Relaxed structures: Fm-3m Pd(111) on Pmc21 InGaN2(010) [wurtzite (10-10)]

8 cells of Pd(111) on 3 of InGaN2(010), with [10-1] along [001]; the film is strained by +5.0% and −1.1% in the plane and −1.5% along its normal. The learned potential PET-MAD placed the film on the substrate, for up to three pairs of terminations. DFT then relaxed up to 6 Å on each side of the interface, with the rest of the substrate held and the rest of the film rigid, and the same atoms of each slab alone.

The interface (Ga24In24N48Pd48), relaxed in r2SCAN+rVV10:
144
Lattice="0 5.4497 0 -10.0234 0 0 0 0 48" pbc="T T F"
N -10.022 3.218 6.766
N -6.681 3.218 6.766
N -3.34 3.218 6.766
In -6.683 5.247 6.992
In -3.342 5.247 6.992
In -0.001 5.247 6.992
Ga -8.351 2.714 7.605
Ga -5.01 2.714 7.605
Ga -1.669 2.714 7.605
N -8.354 0.776 7.807
N -5.013 0.776 7.807
N -1.672 0.776 7.807
N -8.353 3.503 9.458
N -5.012 3.503 9.458
N -1.671 3.503 9.458
Ga -8.353 5.433 9.63
Ga -5.011 5.433 9.63
Ga -1.67 5.433 9.63
N -6.682 0.567 10.482
N -3.341 0.567 10.482
N 0 0.567 10.482
In -6.682 2.741 10.527
In -3.341 2.741 10.527
In 0 2.741 10.527
N -6.682 3.278 12.63
N -3.341 3.278 12.63
N 0 3.278 12.63
In -6.682 5.449 12.564
In -3.341 5.449 12.564
In 0 5.449 12.564
Ga -8.353 2.717 13.539
Ga -5.012 2.717 13.539
Ga -1.671 2.717 13.539
N -8.353 0.774 13.637
N -5.012 0.774 13.637
N -1.671 0.774 13.637
N -8.353 3.499 15.315
N -5.012 3.499 15.315
N -1.671 3.499 15.315
Ga -8.353 5.442 15.414
Ga -5.012 5.442 15.414
Ga -1.671 5.442 15.414
N -6.682 0.553 16.323
N -3.341 0.553 16.323
N 0 0.553 16.323
In -6.682 2.724 16.389
In -3.341 2.724 16.389
In 0 2.724 16.389
In -6.682 5.449 18.412
In -3.341 5.449 18.412
In 0 5.449 18.412
N -6.682 3.278 18.478
N -3.341 3.278 18.478
N 0 3.278 18.478
Ga -8.353 2.717 19.387
Ga -5.012 2.717 19.387
Ga -1.671 2.717 19.387
N -8.353 0.774 19.486
N -5.012 0.774 19.486
N -1.671 0.774 19.486
N -8.353 3.499 21.164
N -5.012 3.499 21.164
N -1.671 3.499 21.164
Ga -8.353 5.442 21.262
Ga -5.012 5.442 21.262
Ga -1.671 5.442 21.262
N -6.682 0.553 22.171
N -3.341 0.553 22.171
N 0 0.553 22.171
In -6.682 2.724 22.237
In -3.341 2.724 22.237
In 0 2.724 22.237
In -3.322 0.011 24.278
In -0.012 0.011 24.278
N -6.681 3.281 24.31
N -3.331 3.29 24.309
N -0.004 3.291 24.308
In -6.68 5.447 24.257
Ga -8.358 2.72 25.199
Ga -5.003 2.72 25.197
Ga -1.666 2.74 25.216
N -8.348 0.784 25.324
N -5.01 0.784 25.322
N -1.667 0.804 25.393
N -8.366 3.521 26.945
N -4.997 3.519 26.944
N -1.665 3.579 26.956
Ga -8.342 0.003 27.113
Ga -5.014 0.002 27.11
Ga -1.663 0.053 27.216
N -6.675 0.533 27.993
N -9.961 0.622 28.016
N -3.391 0.618 28.013
In -6.684 2.774 28.013
In -3.311 2.801 28.054
In -0.023 2.809 28.072
Pd -6.652 5.111 29.906
Pd -9.299 0.771 30.029
Pd -4.01 0.76 30.031
Pd -1.632 4.853 30.234
Pd -1.639 2.182 30.299
Pd -9.072 3.56 30.366
Pd -4.194 3.555 30.374
Pd -6.624 2.272 30.498
Pd -7.669 0.827 32.405
Pd -5.139 4.978 32.394
Pd -2.588 0.806 32.467
Pd -4.992 2.182 32.529
Pd -0.033 2.193 32.477
Pd -2.539 3.549 32.502
Pd -7.523 3.621 32.528
Pd -0.08 4.932 32.466
Pd -6 0.843 34.65
Pd -0.971 0.844 34.667
Pd -8.475 2.209 34.672
Pd -3.449 2.193 34.688
Pd -5.953 3.574 34.685
Pd -0.958 3.568 34.683
Pd -8.495 4.938 34.66
Pd -3.496 4.921 34.659
Pd -9.391 0.842 36.857
Pd -4.38 0.842 36.857
Pd -6.885 2.205 36.857
Pd -1.874 2.205 36.857
Pd -9.391 3.567 36.857
Pd -4.38 3.567 36.857
Pd -6.885 4.929 36.857
Pd -1.874 4.929 36.857
Pd -7.789 0.844 39.033
Pd -2.777 0.844 39.033
Pd -5.283 2.207 39.033
Pd -0.271 2.207 39.033
Pd -7.789 3.569 39.033
Pd -2.777 3.569 39.033
Pd -5.283 4.931 39.033
Pd -0.271 4.931 39.033
Pd -6.194 0.845 41.241
Pd -1.182 0.845 41.241
Pd -8.7 2.207 41.241
Pd -3.688 2.207 41.241
Pd -6.194 3.57 41.241
Pd -1.182 3.57 41.241
Pd -8.7 4.932 41.241
Pd -3.688 4.932 41.241

The strained slab of Fm-3m Pd(111) alone (Pd48), relaxed in r2SCAN+rVV10:
48
Lattice="0 5.4497 0 -10.0234 0 0 0 0 24" pbc="T T F"
Pd -9.155 0.843 6.52
Pd -4.143 0.843 6.52
Pd -6.653 2.206 6.52
Pd -1.641 2.207 6.52
Pd -9.157 3.568 6.52
Pd -4.145 3.569 6.52
Pd -6.648 4.93 6.52
Pd -1.637 4.931 6.521
Pd -7.566 0.841 8.73
Pd -2.555 0.842 8.732
Pd -5.061 2.204 8.73
Pd -0.05 2.203 8.728
Pd -7.566 3.567 8.729
Pd -2.556 3.566 8.731
Pd -5.06 4.929 8.731
Pd -0.048 4.928 8.73
Pd -5.964 0.837 10.912
Pd -0.952 0.839 10.912
Pd -8.471 2.201 10.91
Pd -3.461 2.201 10.912
Pd -5.966 3.562 10.912
Pd -0.953 3.563 10.91
Pd -8.471 4.926 10.911
Pd -3.457 4.926 10.912
Pd -9.368 0.836 13.096
Pd -4.356 0.836 13.096
Pd -6.862 2.199 13.096
Pd -1.851 2.199 13.096
Pd -9.368 3.561 13.096
Pd -4.356 3.561 13.096
Pd -6.862 4.923 13.096
Pd -1.851 4.923 13.096
Pd -7.765 0.838 15.272
Pd -2.754 0.838 15.272
Pd -5.26 2.2 15.272
Pd -0.248 2.2 15.272
Pd -7.765 3.563 15.272
Pd -2.754 3.563 15.272
Pd -5.26 4.925 15.272
Pd -0.248 4.925 15.272
Pd -6.17 0.839 17.48
Pd -1.159 0.839 17.48
Pd -8.676 2.201 17.48
Pd -3.665 2.201 17.48
Pd -6.17 3.563 17.48
Pd -1.159 3.563 17.48
Pd -8.676 4.926 17.48
Pd -3.665 4.926 17.48

The interface (Ga24In24N48Pd48), relaxed in r2SCAN+rVV10:
144
Lattice="0 5.4497 0 -10.0234 0 0 0 0 48" pbc="T T F"
N -8.353 3.511 6.681
N -5.012 3.511 6.681
N -1.671 3.511 6.681
Ga -8.356 5.277 7.046
Ga -5.015 5.277 7.046
Ga -1.673 5.277 7.046
N -6.685 0.595 7.629
N -3.344 0.595 7.629
N -0.003 0.595 7.629
In -6.681 2.744 7.628
In -3.34 2.744 7.628
In 0.001 2.744 7.628
N -6.684 3.261 9.791
N -3.343 3.261 9.791
N -0.002 3.261 9.791
In -6.685 5.421 9.781
In -3.344 5.421 9.781
In -0.003 5.421 9.781
Ga -8.354 2.728 10.693
Ga -5.013 2.728 10.693
Ga -1.671 2.728 10.693
N -8.355 0.78 10.804
N -5.014 0.78 10.804
N -1.673 0.78 10.804
N -8.353 3.499 12.482
N -5.012 3.499 12.482
N -1.671 3.499 12.482
Ga -8.353 5.442 12.581
Ga -5.012 5.442 12.581
Ga -1.671 5.442 12.581
N -6.682 0.553 13.49
N -3.341 0.553 13.49
N 0 0.553 13.49
In -6.682 2.724 13.556
In -3.341 2.724 13.556
In 0 2.724 13.556
N -6.682 3.278 15.646
N -3.341 3.278 15.646
N 0 3.278 15.646
In -6.682 5.449 15.58
In -3.341 5.449 15.58
In 0 5.449 15.58
Ga -8.353 2.717 16.555
Ga -5.012 2.717 16.555
Ga -1.671 2.717 16.555
N -8.353 0.774 16.653
N -5.012 0.774 16.653
N -1.671 0.774 16.653
N -8.353 3.499 18.331
N -5.012 3.499 18.331
N -1.671 3.499 18.331
Ga -8.353 5.442 18.43
Ga -5.012 5.442 18.43
Ga -1.671 5.442 18.43
N -6.682 0.553 19.339
N -3.341 0.553 19.339
N 0 0.553 19.339
In -6.682 2.724 19.404
In -3.341 2.724 19.404
In 0 2.724 19.404
In -6.682 5.449 21.428
In -3.341 5.449 21.428
In 0 5.449 21.428
N -6.682 3.278 21.494
N -3.341 3.278 21.494
N 0 3.278 21.494
Ga -8.353 2.717 22.403
Ga -5.012 2.717 22.403
Ga -1.671 2.717 22.403
N -8.353 0.774 22.502
N -5.012 0.774 22.502
N -1.671 0.774 22.502
N -8.352 3.508 24.163
N -5 3.502 24.168
N -1.677 3.503 24.168
Ga -8.352 5.448 24.277
Ga -5.004 5.444 24.288
Ga -1.673 5.444 24.289
N -3.339 0.537 25.225
N -10.02 0.556 25.176
N -6.681 0.556 25.17
In -6.679 2.716 25.21
In -3.338 2.704 25.233
In 0 2.717 25.216
In -10.002 0.02 27.295
In -6.691 0.019 27.285
N -6.654 3.327 27.276
N -3.335 3.268 27.329
N -0.018 3.327 27.284
In -3.333 5.42 27.36
N -8.342 0.91 28.229
Ga -5.004 2.712 28.201
Ga -1.671 2.714 28.217
Ga -8.346 2.821 28.151
N -5.028 0.799 28.304
N -1.644 0.8 28.311
Pd -5.699 0.312 30.232
Pd -0.929 0.326 30.236
Pd -8.324 1.414 30.272
Pd -8.347 4.204 30.269
Pd -3.313 4.362 30.348
Pd -3.31 1.682 30.395
Pd -5.831 3.046 30.44
Pd -0.81 3.063 30.445
Pd -9.308 0.211 32.492
Pd -6.76 1.638 32.545
Pd -9.174 2.932 32.539
Pd -6.756 4.421 32.524
Pd -4.258 0.287 32.587
Pd -1.728 1.647 32.594
Pd -4.228 3.015 32.605
Pd -1.742 4.384 32.586
Pd -7.671 0.284 34.738
Pd -0.119 1.626 34.74
Pd -0.127 4.346 34.743
Pd -2.647 0.276 34.77
Pd -5.161 1.646 34.764
Pd -7.639 3.012 34.756
Pd -2.64 3.001 34.777
Pd -5.164 4.371 34.757
Pd -6.057 0.278 36.942
Pd -1.045 0.278 36.942
Pd -8.563 1.64 36.942
Pd -3.551 1.64 36.942
Pd -6.057 3.003 36.942
Pd -1.045 3.003 36.942
Pd -8.563 4.365 36.942
Pd -3.551 4.365 36.942
Pd -9.466 0.28 39.118
Pd -4.454 0.28 39.118
Pd -6.96 1.642 39.118
Pd -1.948 1.642 39.118
Pd -9.466 3.005 39.118
Pd -4.454 3.005 39.118
Pd -6.96 4.367 39.118
Pd -1.948 4.367 39.118
Pd -7.871 0.28 41.326
Pd -2.859 0.28 41.326
Pd -5.365 1.643 41.326
Pd -0.353 1.643 41.326
Pd -7.871 3.005 41.326
Pd -2.859 3.005 41.326
Pd -5.365 4.368 41.326
Pd -0.353 4.368 41.326
